Relaxed structures: Fm-3m Ag(110) on Fm-3m Rh(111)

7 cells of Ag(110) on 13 of Rh(111), with [1-11] along [2-31]; the film is strained by +0.6% and −2.3% in the plane and +1.3% along its normal. The learned potential PET-MAD placed the film on the substrate, for up to three pairs of terminations. DFT then relaxed up to 6 Å on each side of the interface, with the rest of the substrate held and the rest of the film rigid, and the same atoms of each slab alone.

The interface (Ag56Rh78), relaxed in r2SCAN+rVV10:
134
Lattice="-1.3416 6.971 0 -10.7325 -4.6473 0 0 0 38.4" pbc="T T F"
Rh -9.389 -3.873 7.645
Rh -10.73 -1.55 7.645
Rh -8.047 -1.55 7.645
Rh -5.364 -1.55 7.645
Rh -9.389 0.774 7.645
Rh -6.706 0.774 7.645
Rh -4.022 0.774 7.645
Rh -1.339 0.774 7.645
Rh -8.047 3.098 7.645
Rh -5.364 3.098 7.645
Rh -2.681 3.098 7.645
Rh -4.022 5.421 7.645
Rh -1.339 5.421 7.645
Rh -10.732 -3.1 9.784
Rh -8.049 -3.1 9.784
Rh -9.39 -0.777 9.784
Rh -6.707 -0.777 9.784
Rh -4.024 -0.777 9.784
Rh -10.732 1.547 9.784
Rh -8.049 1.547 9.784
Rh -5.365 1.547 9.784
Rh -2.682 1.547 9.784
Rh -6.707 3.87 9.784
Rh -4.024 3.87 9.784
Rh -1.341 3.87 9.784
Rh -2.682 6.194 9.784
Rh -10.727 -4.643 11.947
Rh -9.385 -2.319 11.947
Rh -6.702 -2.319 11.947
Rh -10.727 0.005 11.947
Rh -8.043 0.005 11.947
Rh -5.36 0.005 11.947
Rh -2.677 0.005 11.947
Rh -9.385 2.328 11.947
Rh -6.702 2.328 11.947
Rh -4.019 2.328 11.947
Rh -1.336 2.328 11.947
Rh -5.36 4.652 11.947
Rh -2.677 4.652 11.947
Rh -9.386 -3.858 14.13
Rh -10.734 -1.541 14.129
Rh -8.042 -1.536 14.133
Rh -5.365 -1.546 14.128
Rh -9.393 0.783 14.128
Rh -6.698 0.783 14.138
Rh -4.022 0.779 14.129
Rh -1.34 0.78 14.135
Rh -8.05 3.103 14.128
Rh -5.356 3.102 14.141
Rh -2.679 3.108 14.13
Rh -4.017 5.425 14.14
Rh -1.337 5.436 14.13
Rh -10.737 -3.103 16.317
Rh -8.052 -3.082 16.32
Rh -9.403 -0.776 16.305
Rh -6.7 -0.769 16.326
Rh -4.027 -0.79 16.303
Rh -8.061 1.543 16.305
Rh -5.35 1.543 16.339
Rh -2.688 1.546 16.308
Rh -10.739 1.57 16.32
Rh -6.713 3.857 16.303
Rh -4.006 3.861 16.345
Rh -1.348 3.885 16.315
Rh -2.674 6.186 16.336
Rh -8.087 -0.008 18.437
Rh -2.691 -0.008 18.418
Rh -10.706 0.051 18.431
Rh -6.736 2.288 18.435
Rh -9.348 2.373 18.447
Rh -1.334 2.35 18.418
Rh -5.385 4.614 18.428
Rh -9.43 -2.298 18.459
Rh -6.654 -2.307 18.454
Rh -5.316 -0.014 18.482
Rh -0.021 0.03 18.508
Rh -3.988 2.309 18.522
Rh -2.672 4.655 18.537
Ag -7.992 -2.504 20.732
Ag -6.775 0.262 20.729
Ag -1.966 1.146 20.737
Ag -10.514 1.762 20.738
Ag -5.571 2.919 20.729
Ag -0.899 3.768 20.74
Ag -4.403 5.516 20.73
Ag -5.555 -1.946 22.014
Ag -8.049 2.357 22.036
Ag -10.336 -2.996 22.102
Ag -9.186 -0.327 22.05
Ag -4.386 0.687 22.057
Ag -3.236 3.318 22.116
Ag -2.092 5.964 22.139
Ag -6.796 0.186 23.547
Ag -5.661 2.842 23.547
Ag -7.933 -2.475 23.555
Ag -2.003 1.164 23.571
Ag -10.416 1.828 23.566
Ag -0.835 3.816 23.572
Ag -4.515 5.489 23.557
Ag -10.332 -2.986 25.008
Ag -5.553 -1.976 24.994
Ag -9.181 -0.326 25.002
Ag -4.406 0.68 24.995
Ag -8.037 2.335 25
Ag -3.254 3.331 25.004
Ag -2.098 5.979 25.011
Ag -7.944 -2.48 26.467
Ag -6.794 0.176 26.467
Ag -2.003 1.172 26.467
Ag -10.436 1.835 26.467
Ag -5.644 2.831 26.467
Ag -0.853 3.827 26.467
Ag -4.495 5.487 26.467
Ag -10.34 -2.974 27.913
Ag -5.549 -1.978 27.913
Ag -9.19 -0.318 27.913
Ag -4.399 0.678 27.913
Ag -8.04 2.338 27.913
Ag -3.249 3.333 27.913
Ag -2.099 5.989 27.913
Ag -7.945 -2.478 29.416
Ag -6.795 0.177 29.416
Ag -2.004 1.173 29.416
Ag -10.437 1.837 29.416
Ag -5.646 2.833 29.416
Ag -0.854 3.829 29.416
Ag -4.496 5.488 29.416
Ag -10.343 -2.976 30.771
Ag -5.552 -1.98 30.771
Ag -9.193 -0.32 30.771
Ag -4.402 0.676 30.771
Ag -8.043 2.335 30.771
Ag -3.252 3.331 30.771
Ag -2.102 5.987 30.771

The strained slab of Fm-3m Ag(110) alone (Ag56), relaxed in r2SCAN+rVV10:
56
Lattice="-1.3416 6.971 0 -10.7325 -4.6473 0 0 0 24" pbc="T T F"
Ag -7.96 -2.481 6.962
Ag -6.81 0.175 6.962
Ag -2.019 1.171 6.962
Ag -10.451 1.835 6.962
Ag -5.66 2.831 6.962
Ag -0.869 3.826 6.962
Ag -4.51 5.486 6.962
Ag -10.354 -2.979 8.32
Ag -5.563 -1.984 8.32
Ag -9.204 -0.324 8.32
Ag -4.413 0.672 8.32
Ag -8.054 2.332 8.32
Ag -3.263 3.327 8.32
Ag -2.113 5.983 8.32
Ag -7.958 -2.482 9.825
Ag -6.808 0.173 9.825
Ag -2.017 1.169 9.825
Ag -10.449 1.833 9.825
Ag -5.658 2.829 9.825
Ag -0.867 3.825 9.825
Ag -4.508 5.484 9.825
Ag -10.354 -2.983 11.269
Ag -5.562 -1.987 11.269
Ag -9.204 -0.327 11.269
Ag -4.412 0.669 11.269
Ag -8.054 2.329 11.269
Ag -3.263 3.324 11.269
Ag -2.113 5.98 11.269
Ag -7.958 -2.486 12.734
Ag -6.808 0.17 12.734
Ag -2.017 1.165 12.734
Ag -10.45 1.829 12.734
Ag -5.659 2.825 12.734
Ag -0.867 3.821 12.734
Ag -4.509 5.481 12.734
Ag -10.354 -2.98 14.18
Ag -5.563 -1.984 14.18
Ag -9.204 -0.324 14.18
Ag -4.413 0.672 14.18
Ag -8.054 2.331 14.18
Ag -3.263 3.327 14.18
Ag -2.113 5.983 14.18
Ag -7.96 -2.484 15.683
Ag -6.81 0.171 15.683
Ag -2.018 1.167 15.683
Ag -10.451 1.831 15.683
Ag -5.66 2.827 15.683
Ag -0.868 3.823 15.683
Ag -4.51 5.482 15.683
Ag -10.357 -2.982 17.038
Ag -5.566 -1.986 17.038
Ag -9.207 -0.326 17.038
Ag -4.416 0.67 17.038
Ag -8.057 2.329 17.038
Ag -3.266 3.325 17.038
Ag -2.116 5.981 17.038
